Relaxed point defects in TiGeTe6 (C2/m)

Each is one defect in a periodic cell, named by the atoms that it adds and removes. Nearby atoms may have rearranged, and its site needn't be the most stable one. Unless it was free, the lattice is the bulk crystal's, which may come from another functional.

Ti in place of one Te atom (Ge10Te59Ti11, charge +2), relaxed in r2SCAN+rVV10:
80
Lattice="-7.1444 9.7897 0.0392 -7.1444 -9.7897 0.0392 -4.4565 0 17.0584" pbc="T T T"
Te -4.957 -3.966 0.339
Te -4.933 -0.009 0.341
Te -4.959 3.948 0.339
Te -12.545 -1.641 0.631
Te -12.559 1.622 0.629
Ti -14.51 -0.026 1.761
Te -6.406 -5.856 2.016
Te -6.327 -1.978 1.977
Te -6.324 1.949 1.971
Te -6.399 5.821 2.021
Te -3.344 -0.007 2.979
Te -10.532 -5.842 3.082
Te -10.645 -1.917 3.051
Te -10.64 1.909 3.053
Te -10.536 5.826 3.081
Te -7.108 -8.037 4.066
Te -7.099 8.035 4.063
Te -6.995 -0.004 4.318
Te -7.031 -3.881 4.367
Ti -4.86 -1.978 4.424
Ti -4.863 1.965 4.423
Te -7.029 3.876 4.368
Ti -12.068 -3.931 4.463
Ti -12.047 -0.001 4.513
Ti -12.071 3.919 4.46
Te -10.491 -5.862 5.932
Te -10.545 -1.992 5.945
Te -3.307 -0.003 5.864
Te -10.536 1.984 5.943
Te -10.493 5.852 5.936
Ge -5.754 -1.967 6.94
Ge -5.757 1.958 6.942
Ge -12.969 -3.924 6.983
Ge -12.965 -0.003 6.999
Ge -12.972 3.917 6.981
Te -7.414 -3.892 7.934
Te -7.401 -0.003 7.897
Te -7.418 3.888 7.938
Te -14.581 -1.958 7.963
Te -14.582 1.954 7.971
Te -11.341 -3.911 9.18
Te -4.159 -1.961 9.173
Te -11.355 -0.001 9.189
Te -4.156 1.961 9.171
Te -11.345 3.91 9.184
Ge -5.789 -3.919 10.149
Ge -5.773 0.003 10.105
Ge -5.786 3.925 10.147
Ge -12.969 -1.955 10.184
Ge -12.97 1.957 10.185
Te -8.239 -5.868 11.232
Te -8.278 -1.968 11.222
Te -8.273 1.979 11.224
Te -8.244 5.872 11.237
Te -15.386 0.003 11.259
Ti -6.695 0.007 12.606
Ti -6.677 -3.923 12.682
Ti -13.822 -1.948 12.712
Ti -13.823 1.957 12.713
Ti -6.674 3.936 12.682
Te -11.685 -7.846 12.763
Te -11.678 -3.939 12.818
Te -11.681 0.002 12.753
Te -11.675 3.952 12.834
Te -11.682 7.839 12.766
Te -8.246 -1.939 13.958
Te -8.237 1.953 13.966
Te -8.178 -5.881 14.074
Te -15.317 0.007 14.104
Te -8.175 5.894 14.075
Te -5.166 0.018 14.946
Te -12.33 -1.935 15.139
Te -12.336 1.947 15.141
Te -12.316 -5.85 15.168
Te -12.319 5.874 15.164
Te -13.673 -3.917 16.799
Te -13.701 0 16.802
Te -13.682 3.929 16.799
Te -6.295 -1.801 17.031
Te -6.304 1.825 16.994

Ti in place of one Te atom (Ge10Te59Ti11, charge +4), relaxed in r2SCAN+rVV10:
80
Lattice="-7.1444 9.7897 0.0392 -7.1444 -9.7897 0.0392 -4.4565 0 17.0584" pbc="T T T"
Te -11.419 1.386 0.099
Te -12.257 -1.622 0.277
Te -4.851 0.039 0.319
Te -5.089 3.933 0.304
Te -5.07 -3.953 0.385
Te -6.327 -1.828 1.926
Te -6.373 1.89 1.893
Te -6.47 5.72 1.994
Te -6.46 -5.715 2.151
Te -13.66 0.098 2.366
Te -10.546 -5.857 3.085
Te -10.566 -1.886 3.097
Te -3.353 0.034 3.112
Te -10.537 5.907 3.144
Te -10.457 1.96 3.221
Te -7.042 -3.947 4.304
Te -7.046 4.018 4.262
Ti -12.051 -3.867 4.428
Ti -4.909 -1.917 4.437
Te -7.055 0.015 4.36
Ti -4.936 1.969 4.397
Te -7.022 7.948 4.405
Ti -12.015 3.917 4.548
Te -7.042 -7.799 4.578
Ti -11.989 0.062 4.595
Te -10.509 -5.858 5.888
Te -10.418 -1.956 5.891
Te -3.38 0.028 5.916
Te -10.426 2.019 6.006
Te -10.49 5.924 5.963
Ge -12.929 -3.912 6.931
Ge -5.807 1.952 6.925
Ge -5.801 -1.949 6.966
Ge -12.873 0.035 7.078
Ge -12.888 3.93 7.067
Te -7.44 3.946 7.827
Te -7.412 -3.92 7.926
Te -14.521 -1.932 7.973
Te -7.411 0.013 7.962
Te -14.505 1.964 8.06
Te -11.279 -3.996 9.104
Te -4.192 1.936 9.141
Te -4.187 -1.961 9.185
Te -11.236 0.004 9.253
Te -11.283 3.905 9.273
Ge -12.812 -2.023 10.127
Ge -5.832 3.926 10.071
Ge -5.807 -3.944 10.161
Ge -5.81 -0.009 10.176
Ge -12.888 1.949 10.28
Te -8.224 -5.982 11.216
Te -8.276 -1.965 11.212
Te -8.295 1.936 11.199
Te -8.231 5.883 11.172
Te -15.199 -0.174 11.289
Te -11.629 -4.066 12.492
Ti -6.748 -3.953 12.634
Ti -13.618 -2.14 12.642
Ti -6.734 3.965 12.577
Ti -6.727 -0.018 12.71
Te -11.787 -7.791 12.814
Te -11.686 -0.027 12.796
Ti -13.8 1.965 12.827
Te -11.767 7.787 12.829
Te -11.709 3.927 12.852
Te -15.885 0.232 13.936
Te -8.253 -2.003 14.029
Te -8.271 1.998 13.982
Te -8.203 -5.86 14.079
Te -8.114 5.969 14.091
Te -12.275 -5.884 14.953
Te -12.342 5.773 14.998
Te -12.169 -1.765 15.098
Te -5.359 -0.025 15.273
Te -12.72 1.517 15.55
Ti -14.42 -0.701 16.076
Te -13.92 -3.547 16.841
Te -6.671 -2.011 16.833
Te -6.526 2.136 16.779
Te -13.956 3.787 16.877

Ti in place of one Te atom (Ge10Te59Ti11, charge -2), loosely relaxed in r2SCAN+rVV10:
80
Lattice="-7.1444 9.7897 0.0392 -7.1444 -9.7897 0.0392 -4.4565 0 17.0584" pbc="T T T"
Te -11.698 -1.827 0.339
Te -5.115 -3.935 0.374
Te -4.877 -0.022 0.379
Te -11.664 1.796 0.351
Te -5.067 3.909 0.369
Te -6.413 -1.922 2.007
Te -13.41 0.004 2.026
Te -6.391 1.871 1.965
Te -6.409 -5.874 2.064
Te -6.393 5.804 2.109
Te -10.55 -5.905 3.101
Te -3.375 -0.01 3.073
Te -10.568 5.904 3.083
Te -10.451 -1.958 3.153
Te -10.447 1.962 3.162
Te -7.057 0.01 4.348
Te -6.979 -7.848 4.43
Te -7.012 -3.931 4.386
Ti -4.928 -1.953 4.443
Ti -4.926 1.948 4.425
Te -7.005 3.991 4.363
Te -6.977 7.853 4.425
Ti -11.987 -3.903 4.525
Ti -11.99 0.004 4.511
Ti -12.017 3.923 4.508
Te -10.459 -5.904 5.931
Te -3.387 0.006 5.93
Te -10.46 5.91 5.919
Te -10.462 -1.952 6.017
Te -10.474 1.976 6.021
Ge -5.812 -1.972 6.943
Ge -5.815 1.967 6.932
Ge -12.852 -3.908 7.011
Ge -12.865 0.003 7.035
Ge -12.866 3.926 7.005
Te -7.436 -3.931 7.88
Te -7.454 0.004 7.876
Te -7.431 3.944 7.866
Te -14.495 -1.979 7.97
Te -14.492 1.991 7.975
Te -11.27 -3.972 9.218
Te -4.231 -1.94 9.2
Te -4.241 1.944 9.178
Te -11.274 3.98 9.217
Te -11.293 0.005 9.276
Ge -5.84 -3.932 10.123
Ge -5.905 0.002 10.129
Ge -5.838 3.945 10.122
Ge -12.936 -1.937 10.228
Ge -12.933 1.951 10.227
Te -15.092 -0.001 10.895
Te -8.281 -5.927 11.234
Te -8.315 -1.967 11.21
Te -8.315 1.967 11.209
Te -8.278 5.925 11.236
Te -11.76 -7.858 12.632
Ti -6.709 -3.913 12.617
Ti -6.734 0.006 12.65
Ti -6.707 3.91 12.62
Te -11.767 7.854 12.649
Te -11.762 -3.943 12.725
Te -11.757 3.938 12.718
Ti -13.861 -1.919 12.77
Ti -13.859 1.921 12.768
Te -11.78 -0.002 12.889
Te -15.823 0 13.897
Te -8.18 -5.848 14.066
Te -8.194 -1.979 14.066
Te -8.192 1.981 14.075
Te -8.182 5.845 14.065
Te -12.277 -5.816 15.014
Te -12.276 5.793 15.008
Te -5.226 -0.003 15.11
Te -12.539 -1.773 15.438
Te -12.538 1.754 15.427
Ti -14.571 -0.008 16.109
Te -6.565 -1.974 16.736
Te -6.593 1.981 16.734
Te -13.704 -4.015 16.792
Te -13.734 3.989 16.792

Ti in place of one Te atom (Ge10Te59Ti11, charge -4), loosely relaxed in r2SCAN+rVV10:
80
Lattice="-7.1444 9.7897 0.0392 -7.1444 -9.7897 0.0392 -4.4565 0 17.0584" pbc="T T T"
Te -11.978 -1.875 0.308
Te -11.409 1.514 0.283
Te -5.205 -3.944 0.389
Te -4.94 -0.015 0.4
Te -5.177 3.932 0.38
Te -6.42 -6.03 1.932
Te -13.428 0.154 1.867
Te -6.417 1.885 2.027
Te -6.502 -1.961 2.113
Te -6.562 5.825 2.137
Te -3.419 -0.004 3.04
Te -10.658 5.898 3.027
Te -10.619 -5.857 3.051
Te -10.611 -1.911 3.07
Te -10.472 1.954 3.224
Ti -12.134 0.038 4.45
Te -7.035 3.877 4.449
Te -7.086 7.852 4.368
Te -7.061 -7.766 4.45
Ti -12.091 -3.913 4.481
Te -7.056 -3.782 4.465
Ti -4.927 -1.93 4.478
Te -7.052 0.043 4.479
Ti -4.913 1.948 4.459
Ti -12.131 3.967 4.462
Te -10.468 -5.85 5.893
Te -10.552 -1.909 5.925
Te -3.325 0.018 5.927
Te -10.468 5.89 5.882
Te -10.59 1.999 6.04
Ge -12.92 -3.919 6.974
Ge -5.756 -1.948 6.996
Ge -12.96 0.018 6.979
Ge -5.764 1.966 6.973
Ge -12.9 3.966 6.998
Te -14.549 -1.989 7.945
Te -7.4 0.016 7.933
Te -14.534 2.03 7.942
Te -7.432 3.917 7.882
Te -7.413 -3.868 7.958
Te -11.297 -3.976 9.156
Te -4.159 -1.942 9.24
Te -11.326 0.005 9.179
Te -11.287 3.969 9.209
Te -4.173 1.946 9.253
Ge -12.945 -1.951 10.144
Ge -5.84 3.938 10.128
Ge -5.787 -3.914 10.168
Ge -5.812 0.017 10.186
Ge -12.975 1.931 10.199
Te -15.118 0.008 10.897
Te -8.236 -5.947 11.229
Te -8.259 -1.975 11.247
Te -8.245 1.946 11.205
Te -8.22 5.894 11.185
Te -11.686 -4.019 12.647
Ti -6.667 3.907 12.64
Te -11.705 -7.876 12.714
Ti -6.683 -3.951 12.66
Ti -13.805 -1.932 12.658
Te -11.685 0.01 12.735
Ti -6.68 0.007 12.696
Ti -13.846 1.856 12.786
Te -11.74 3.867 12.781
Te -11.709 7.812 12.804
Te -15.629 -0.129 13.967
Te -8.202 -5.908 14.065
Te -8.139 -1.997 14.109
Te -8.139 1.978 14.119
Te -8.071 5.893 14.09
Te -12.25 -5.8 15.044
Te -12.269 5.721 15.039
Te -12.162 -1.664 15.092
Te -5.214 -0.026 15.164
Te -12.717 1.637 15.646
Ti -14.357 -0.515 16.25
Te -6.61 2.061 16.722
Te -13.823 -3.544 16.777
Te -6.524 -2.019 16.774
Te -13.872 3.985 16.857

Ti in place of one Te atom (Ge10Te59Ti11, charge +1, atomic moments summing to 0.8 μB), relaxed in r2SCAN+rVV10:
80
Lattice="-7.1444 9.7897 0.0392 -7.1444 -9.7897 0.0392 -4.4565 0 17.0584" pbc="T T T"
Te -4.965 -3.966 0.337
Te -4.927 -0.014 0.345
Te -4.956 3.944 0.337
Te -12.489 -1.68 0.609
Te -12.502 1.653 0.603
Ti -14.471 -0.021 1.811
Te -6.416 -5.872 1.996
Te -6.325 -1.979 1.981
Te -6.324 1.956 1.98
Te -6.406 5.841 1.992
Te -10.673 -1.908 3.009
Te -3.344 -0.011 2.995
Te -10.676 1.892 3.012
Te -10.538 -5.838 3.084
Te -10.546 5.815 3.084
Te -7.108 -8.001 4.121
Te -7.103 7.982 4.125
Te -7.003 -0.006 4.318
Te -7.036 -3.886 4.36
Ti -4.867 -1.984 4.428
Ti -4.867 1.965 4.427
Ti -12.088 3.893 4.45
Te -7.033 3.871 4.36
Ti -12.081 -3.915 4.45
Ti -12.076 -0.009 4.498
Te -10.503 -5.856 5.932
Te -3.316 -0.006 5.875
Te -10.566 1.967 5.945
Te -10.507 5.84 5.935
Te -10.57 -1.982 5.951
Ge -5.766 -1.972 6.939
Ge -5.766 1.963 6.94
Ge -12.975 -3.914 6.975
Ge -12.979 -0.008 6.986
Ge -12.977 3.904 6.977
Te -7.423 -3.893 7.936
Te -7.403 -0.002 7.899
Te -7.425 3.885 7.94
Te -14.593 -1.965 7.974
Te -14.594 1.956 7.978
Te -11.349 -3.909 9.175
Te -4.165 -1.963 9.169
Te -11.366 0 9.18
Te -4.163 1.967 9.169
Te -11.351 3.91 9.181
Ge -5.796 -3.92 10.146
Ge -5.771 0.005 10.107
Ge -5.794 3.93 10.145
Ge -12.973 -1.953 10.18
Ge -12.975 1.956 10.181
Te -8.24 -5.866 11.239
Te -8.263 -1.964 11.23
Te -8.264 1.976 11.23
Te -8.247 5.875 11.242
Te -15.387 0.004 11.263
Ti -6.666 0.012 12.616
Ti -6.666 -3.918 12.685
Ti -13.817 -1.949 12.71
Ti -13.817 1.962 12.712
Ti -6.669 3.936 12.684
Te -11.674 -7.824 12.762
Te -11.678 -3.933 12.807
Te -11.679 0.004 12.75
Te -11.675 3.946 12.818
Te -11.673 7.834 12.76
Te -8.226 -1.93 13.969
Te -8.223 1.951 13.975
Te -8.166 -5.874 14.082
Te -15.303 0.008 14.109
Te -8.161 5.893 14.086
Te -5.152 0.016 14.976
Te -12.322 -1.93 15.134
Te -12.326 1.957 15.138
Te -12.311 -5.858 15.169
Te -12.311 5.887 15.173
Te -13.664 -3.915 16.802
Te -13.683 0.005 16.802
Te -13.67 3.935 16.802
Te -6.285 -1.806 17.003
Te -6.292 1.837 16.981

Ge in place of one Ti atom (Ge11Te60Ti9, charge -2), loosely relaxed in r2SCAN+rVV10:
80
Lattice="-7.1444 9.7897 0.0392 -7.1444 -9.7897 0.0392 -4.4565 0 17.0584" pbc="T T T"
Te -5.031 -3.897 0.355
Te -12.093 -2.08 0.397
Te -5.062 -0.003 0.353
Te -12.111 2.065 0.393
Te -5.048 3.883 0.353
Te -13.606 -0.009 1.622
Te -6.438 -1.951 2.004
Te -6.442 1.935 2
Te -6.481 -5.889 2.162
Te -6.483 5.871 2.154
Te -10.641 -5.923 3.065
Te -3.443 -0.006 3.079
Te -10.64 5.909 3.068
Te -10.504 -2.109 3.206
Te -10.495 2.082 3.231
Ge -12.299 -0.024 3.996
Te -7.129 -7.684 4.358
Te -7.123 -3.9 4.38
Ti -4.981 -1.948 4.438
Te -7.11 -0.009 4.376
Ti -4.984 1.935 4.437
Te -7.117 3.894 4.385
Te -7.14 7.674 4.354
Ti -12.079 -3.998 4.536
Ti -12.072 3.983 4.54
Te -10.536 -5.961 5.927
Te -3.414 -0.001 5.901
Te -10.54 5.958 5.937
Te -10.383 -2.15 6.043
Te -10.381 2.144 6.051
Ge -5.845 -1.973 6.949
Ge -12.319 -0.003 6.861
Ge -5.85 1.972 6.95
Ge -12.925 -3.869 7.024
Ge -12.927 3.868 7.024
Te -7.448 0 7.944
Te -7.416 -3.944 7.966
Te -14.443 -1.9 7.988
Te -14.449 1.905 7.995
Te -7.42 3.947 7.97
Te -4.194 -1.95 9.14
Te -4.194 1.956 9.137
Te -11.27 -3.916 9.215
Te -11.275 3.924 9.222
Te -11.125 0.008 9.4
Ge -5.781 -3.928 10.137
Ge -5.811 0.005 10.127
Ge -5.778 3.939 10.136
Ge -12.875 -1.923 10.169
Ge -12.877 1.933 10.172
Te -8.21 -5.898 11.186
Te -8.218 -1.978 11.196
Te -15.343 0.002 11.207
Te -8.218 1.984 11.198
Te -8.21 5.903 11.192
Ti -6.651 -3.915 12.642
Ti -6.66 0.008 12.642
Ti -6.645 3.93 12.643
Te -11.664 -7.821 12.737
Ti -13.798 -1.951 12.689
Ti -13.801 1.963 12.691
Te -11.667 7.826 12.74
Te -11.668 -3.898 12.797
Te -11.665 -0.001 12.845
Te -11.672 3.903 12.799
Te -8.199 -5.854 13.996
Te -8.149 -1.953 14.038
Te -15.35 0.007 14.036
Te -8.144 1.974 14.04
Te -8.19 5.864 14.004
Te -5.168 0.012 15.045
Te -12.348 -5.837 15.124
Te -12.352 5.859 15.124
Te -12.385 -1.934 15.164
Te -12.393 1.96 15.169
Te -6.578 -1.932 16.709
Te -6.568 1.946 16.714
Te -13.712 -3.93 16.841
Te -13.83 0.002 16.803
Te -13.726 3.942 16.837

Ge in place of one Ti atom (Ge11Te60Ti9, charge -1, atomic moments summing to 0.6 μB), relaxed in r2SCAN+rVV10:
80
Lattice="-7.1444 9.7897 0.0392 -7.1444 -9.7897 0.0392 -4.4565 0 17.0584" pbc="T T T"
Te -5.06 -0.006 0.347
Te -5.053 3.89 0.35
Te -5.038 -3.904 0.359
Te -12.096 -2.058 0.397
Te -12.081 2.058 0.406
Te -13.634 -0.002 1.572
Te -6.438 -1.954 1.992
Te -6.442 1.933 1.995
Te -6.461 -5.891 2.143
Te -6.46 5.872 2.13
Te -10.628 -5.921 3.054
Te -3.436 -0.01 3.078
Te -10.624 5.906 3.068
Te -10.54 -2.05 3.294
Te -10.532 2.035 3.316
Ge -12.481 -0.012 4.011
Te -7.156 -7.658 4.387
Te -7.121 -3.891 4.379
Ti -4.978 -1.956 4.435
Te -7.099 -0.004 4.376
Ti -4.978 1.941 4.432
Te -7.116 3.889 4.372
Te -7.163 7.651 4.379
Ti -12.075 -4.01 4.536
Ti -12.073 3.997 4.547
Te -10.516 -5.965 5.92
Te -3.41 -0.002 5.899
Te -10.526 5.962 5.936
Te -10.396 -2.155 6.087
Te -10.405 2.15 6.104
Ge -12.264 -0.006 6.871
Ge -5.833 1.974 6.948
Ge -12.906 -3.908 7.03
Ge -5.831 -1.974 6.953
Ge -12.911 3.905 7.039
Te -14.379 -1.865 7.921
Te -7.428 0.003 7.949
Te -14.384 1.867 7.937
Te -7.418 -3.94 7.981
Te -7.422 3.945 7.972
Te -4.18 -1.947 9.145
Te -4.182 1.956 9.137
Te -11.268 -3.929 9.224
Te -11.268 3.935 9.23
Te -11.118 0 9.393
Ge -5.776 -3.914 10.147
Ge -5.796 0.008 10.135
Ge -5.779 3.926 10.139
Ge -12.873 -1.931 10.164
Ge -12.867 1.936 10.17
Te -8.209 -5.892 11.184
Te -8.218 -1.972 11.188
Te -15.341 0.004 11.2
Te -8.219 1.976 11.188
Te -8.214 5.897 11.184
Ti -6.66 -3.914 12.642
Ti -6.667 0.007 12.647
Ti -6.658 3.928 12.637
Ti -13.798 -1.951 12.68
Ti -13.797 1.961 12.683
Te -11.668 -7.818 12.755
Te -11.671 -3.905 12.791
Te -11.661 -0.002 12.827
Te -11.672 3.907 12.799
Te -11.669 7.825 12.756
Te -8.193 -5.861 13.996
Te -8.172 -1.956 14.025
Te -15.346 0.007 14.03
Te -8.171 1.975 14.023
Te -8.19 5.871 13.999
Te -12.359 -5.853 15.113
Te -5.189 0.01 15.059
Te -12.36 5.876 15.114
Te -12.382 -1.949 15.15
Te -12.383 1.961 15.156
Te -6.602 -1.938 16.709
Te -6.592 1.952 16.71
Te -13.722 -3.924 16.828
Te -13.806 0 16.793
Te -13.715 3.931 16.83

Ge in place of one Te atom (Ge11Te59Ti10, charge +2), loosely relaxed in r2SCAN+rVV10:
80
Lattice="-7.1444 9.7897 0.0392 -7.1444 -9.7897 0.0392 -4.4565 0 17.0584" pbc="T T T"
Te -5.006 -3.883 0.307
Te -11.986 -1.924 0.317
Te -4.973 -0.009 0.34
Te -12.029 1.968 0.349
Te -4.959 3.895 0.332
Te -6.307 -5.883 1.97
Te -6.369 -1.956 1.977
Te -13.414 -0.02 2.026
Te -6.35 1.926 1.967
Te -6.288 5.856 1.991
Te -3.329 0.005 3.112
Te -10.499 5.899 3.142
Te -10.477 -5.875 3.151
Te -10.429 -1.946 3.171
Te -10.443 1.972 3.175
Te -6.969 -7.837 4.334
Te -6.963 3.968 4.338
Te -6.963 7.859 4.347
Te -6.972 -3.92 4.382
Te -6.968 0.024 4.384
Ti -11.991 -3.891 4.501
Ti -4.886 -1.941 4.464
Ti -11.991 0.007 4.501
Ti -4.871 1.964 4.459
Ti -12.023 3.93 4.494
Te -3.312 0.008 5.921
Te -10.456 -5.87 5.966
Te -10.436 -1.948 5.975
Te -10.449 1.979 5.974
Te -10.462 5.894 5.951
Ge -12.9 -3.921 6.999
Ge -5.777 -1.957 6.965
Ge -12.894 0.002 7.011
Ge -5.773 1.962 6.958
Ge -12.912 3.925 7.002
Te -7.425 -3.914 7.889
Te -7.414 0.009 7.924
Te -14.541 1.965 7.949
Te -7.416 3.925 7.882
Te -14.532 -1.958 7.966
Te -11.309 -3.946 9.216
Te -4.187 -1.972 9.19
Te -4.186 1.94 9.185
Te -11.32 3.925 9.23
Te -11.333 -0.012 9.262
Ge -5.84 -3.938 10.129
Ge -5.828 -0.009 10.148
Ge -5.828 3.918 10.125
Ge -12.949 -1.991 10.212
Ge -12.969 1.96 10.202
Te -15.282 -0.03 11.14
Te -8.294 -5.913 11.191
Te -8.3 -1.973 11.184
Te -8.289 1.944 11.186
Te -8.281 5.882 11.209
Ti -6.731 -3.943 12.622
Ti -6.71 3.912 12.625
Te -11.785 -7.846 12.748
Ti -13.826 -1.989 12.746
Ti -6.729 -0.015 12.655
Ti -13.856 1.966 12.721
Te -11.781 3.925 12.74
Te -11.754 -3.967 12.75
Te -11.791 -0.002 12.838
Te -11.798 7.797 12.765
Te -15.695 -0.014 13.948
Te -8.247 -5.864 14.016
Te -8.276 -1.974 13.989
Te -8.265 1.957 13.993
Te -8.239 5.848 14.023
Te -12.342 -5.844 15.105
Te -12.351 5.885 15.122
Te -5.254 0.018 15.162
Te -12.469 -1.841 15.344
Te -12.478 1.885 15.297
Ge -14.237 -0.009 16.287
Te -13.787 -3.942 16.804
Te -6.604 -1.982 16.763
Te -6.601 1.972 16.771
Te -13.84 3.925 16.79

Ge in place of one Te atom (Ge11Te59Ti10, charge -2), loosely relaxed in r2SCAN+rVV10:
80
Lattice="-7.1444 9.7897 0.0392 -7.1444 -9.7897 0.0392 -4.4565 0 17.0584" pbc="T T T"
Te -5.037 -3.912 0.337
Te -5.037 3.898 0.335
Te -12.093 -1.972 0.39
Te -4.921 -0.014 0.373
Te -12.089 1.952 0.387
Te -6.363 -5.88 2.015
Te -6.385 -1.947 1.99
Te -13.485 -0.01 2.036
Te -6.377 1.924 1.989
Te -6.369 5.854 2.014
Te -10.551 -5.91 3.102
Te -10.548 -1.973 3.105
Te -3.419 -0.013 3.069
Te -10.556 1.951 3.105
Te -10.547 5.884 3.098
Te -7.052 -3.935 4.342
Te -7.049 3.921 4.343
Te -7.032 -7.85 4.367
Ti -4.933 -1.964 4.444
Te -7.058 -0.008 4.376
Ti -4.93 1.941 4.446
Te -7.037 7.837 4.365
Ti -12.048 -3.937 4.484
Ti -12.054 -0.014 4.5
Ti -12.047 3.918 4.487
Te -10.489 -5.89 5.926
Te -3.382 -0.01 5.927
Te -10.484 5.872 5.92
Te -10.496 -1.971 5.952
Te -10.496 1.95 5.952
Ge -12.926 -3.922 6.994
Ge -5.808 -1.975 6.958
Ge -12.937 -0.01 7.016
Ge -5.809 1.953 6.96
Ge -12.923 3.903 6.998
Te -7.433 -3.937 7.907
Te -7.429 -0.01 7.925
Te -7.436 3.92 7.906
Te -14.546 -1.981 7.987
Te -14.548 1.966 7.984
Te -11.308 -3.954 9.175
Te -4.201 -1.964 9.17
Te -11.333 -0.004 9.226
Te -4.199 1.948 9.171
Te -11.307 3.94 9.183
Ge -5.815 -3.947 10.129
Ge -5.826 -0.004 10.145
Ge -5.815 3.936 10.127
Ge -12.973 -1.934 10.217
Ge -12.977 1.925 10.217
Te -15.184 -0.01 11.064
Te -8.273 -5.916 11.234
Te -8.264 -1.969 11.195
Te -8.261 1.961 11.197
Te -8.271 5.904 11.231
Ti -6.687 -3.936 12.621
Ti -6.682 3.931 12.622
Te -11.699 -7.854 12.739
Te -11.711 -3.964 12.72
Ti -6.685 -0.002 12.654
Te -11.718 3.944 12.716
Te -11.705 7.835 12.738
Ti -13.837 -1.91 12.754
Te -11.716 -0.008 12.823
Ti -13.837 1.903 12.756
Te -8.166 -1.98 14.042
Te -8.164 1.978 14.045
Te -8.17 -5.879 14.059
Te -8.178 5.875 14.057
Te -15.343 -0.006 14.287
Te -12.303 -5.805 15.031
Te -12.304 5.794 15.026
Te -5.225 -0.005 15.092
Te -12.418 -1.799 15.31
Te -12.42 1.796 15.318
Te -6.569 -1.991 16.735
Ge -13.98 -0.005 16.65
Te -6.567 1.972 16.739
Te -13.669 -3.926 16.802
Te -13.668 3.917 16.809

Ge in place of one Te atom (Ge11Te59Ti10, charge -4), loosely relaxed in r2SCAN+rVV10:
80
Lattice="-7.1444 9.7897 0.0392 -7.1444 -9.7897 0.0392 -4.4565 0 17.0584" pbc="T T T"
Te -5.068 3.867 0.336
Te -4.981 -3.963 0.355
Te -11.758 -1.995 0.403
Te -4.774 -0.014 0.373
Te -12.296 1.93 0.424
Te -6.332 -1.942 1.928
Te -13.639 -0.071 2.035
Te -6.41 1.872 1.985
Te -6.339 5.876 1.969
Te -6.464 -5.858 2.069
Te -10.655 1.964 3.035
Te -10.576 -5.89 3.075
Te -10.569 -1.925 3.096
Te -3.394 0.011 3.093
Te -10.563 5.88 3.091
Te -7.062 3.965 4.313
Te -7.067 -3.874 4.356
Ti -4.937 -1.954 4.427
Te -7.067 0.01 4.367
Ti -4.951 1.96 4.427
Te -7.071 7.844 4.405
Te -7.066 -7.737 4.508
Ti -12.058 -3.907 4.471
Ti -12.128 0.021 4.473
Ti -12.083 3.932 4.501
Te -10.509 -5.868 5.907
Te -3.391 0.002 5.946
Te -10.501 1.967 5.903
Te -10.498 5.896 5.934
Te -10.569 -1.948 6.007
Ge -5.818 -1.967 6.945
Ge -5.819 1.946 6.938
Ge -12.926 -3.913 6.978
Ge -12.92 0.004 7.019
Ge -12.921 3.895 7.01
Te -7.44 -3.927 7.908
Te -7.456 -0.002 7.887
Te -7.437 3.914 7.906
Te -14.523 -1.969 7.996
Te -14.545 1.981 7.991
Te -11.309 -3.961 9.157
Te -4.214 -1.97 9.163
Te -11.33 0.018 9.238
Te -4.205 1.925 9.153
Te -11.306 3.933 9.231
Ge -5.833 -3.94 10.126
Ge -5.847 -0.002 10.133
Ge -5.809 3.928 10.119
Ge -12.962 -1.926 10.235
Ge -12.979 1.939 10.245
Te -15.164 -0.031 11.069
Te -8.261 -1.981 11.182
Te -8.241 1.954 11.217
Te -8.191 5.894 11.185
Te -8.263 -5.938 11.252
Ti -6.677 -3.938 12.631
Ti -6.679 -0.023 12.642
Ti -6.599 3.894 12.632
Te -11.674 -7.985 12.666
Te -11.67 -3.978 12.682
Te -11.714 3.922 12.715
Te -11.686 7.79 12.717
Ti -13.821 -1.919 12.784
Ti -13.814 1.875 12.783
Te -11.679 -0.04 12.874
Te -8.153 5.826 14.041
Te -8.132 -5.897 14.085
Te -8.157 -1.996 14.064
Te -8.082 1.982 14.092
Te -15.381 -0.004 14.293
Te -12.157 -5.713 14.999
Te -12.279 5.806 15.033
Te -5.176 0.001 15.061
Te -12.334 1.793 15.301
Te -12.45 -1.891 15.406
Ge -13.986 0.006 16.6
Te -6.704 -1.986 16.732
Te -6.463 2.013 16.693
Te -13.984 -3.914 16.817
Te -13.644 3.901 16.8
